Relaxed surfaces of Cs2ZrO3 (Cmcm)

Miller indices refer to the conventional cell with roughly a = 11.4 Å, b = 7.7 Å, c = 6.0 Å. A slab's termination, or an adsorbate's site, needn't be the most stable one. Unless it was free, the lattice is the bulk crystal's, which may come from another functional.

A (100) slab (8 Cs, 12 O and 4 Zr atoms), relaxed in r2SCAN:
24
Lattice="5.9539 0 0 0 7.7312 0 0 0 25.761" pbc="T T F"
Cs 4.465 1.401 8.158
Cs 1.488 6.33 8.158
O 0 3.866 8.763
O 2.977 3.866 8.763
O 1.488 1.27 9.998
O 4.465 6.461 9.998
Zr 1.488 3.194 10.055
Zr 4.465 4.538 10.055
O 0 3.866 11.401
O 2.977 3.866 11.401
Cs 4.465 1.114 11.888
Cs 1.488 6.617 11.888
Cs 1.488 2.752 13.873
Cs 4.465 4.98 13.873
O 0 0 14.36
O 2.977 0 14.36
Zr 4.465 0.672 15.706
Zr 1.488 7.059 15.706
O 4.465 2.595 15.763
O 1.488 5.136 15.763
O 0 0 16.998
O 2.977 0 16.998
Cs 1.488 2.464 17.602
Cs 4.465 5.267 17.602

A (100) slab (12 Cs, 18 O and 6 Zr atoms), relaxed in r2SCAN with the first 16 atoms held:
36
Lattice="5.9539 0 0 0 7.7312 0 0 0 31.436" pbc="T T F"
Cs 4.465 1.128 11.896
Cs 1.488 6.603 11.896
Cs 1.488 2.738 13.865
Cs 4.465 4.993 13.865
O 0 0 14.383
O 2.977 0 14.383
Zr 4.465 0.644 15.718
O 4.465 2.561 15.718
O 1.488 5.17 15.718
Zr 1.488 7.087 15.718
O 0 0 17.053
O 2.977 0 17.053
Cs 1.488 2.738 17.571
Cs 4.465 4.993 17.571
Cs 4.465 1.128 19.54
Cs 1.488 6.603 19.54
Cs 4.465 1.398 8.16
Cs 1.488 6.333 8.16
O 0 3.866 8.755
O 2.977 3.866 8.755
O 1.488 1.271 9.998
Zr 1.488 3.195 10.049
Zr 4.465 4.537 10.049
O 4.465 6.46 9.998
O 0 3.866 11.393
O 2.977 3.866 11.393
O 0 3.866 20.043
O 2.977 3.866 20.043
O 1.488 1.271 21.438
Zr 1.488 3.195 21.387
Zr 4.465 4.537 21.387
O 4.465 6.46 21.438
O 0 3.866 22.681
O 2.977 3.866 22.681
Cs 4.465 1.398 23.276
Cs 1.488 6.333 23.276
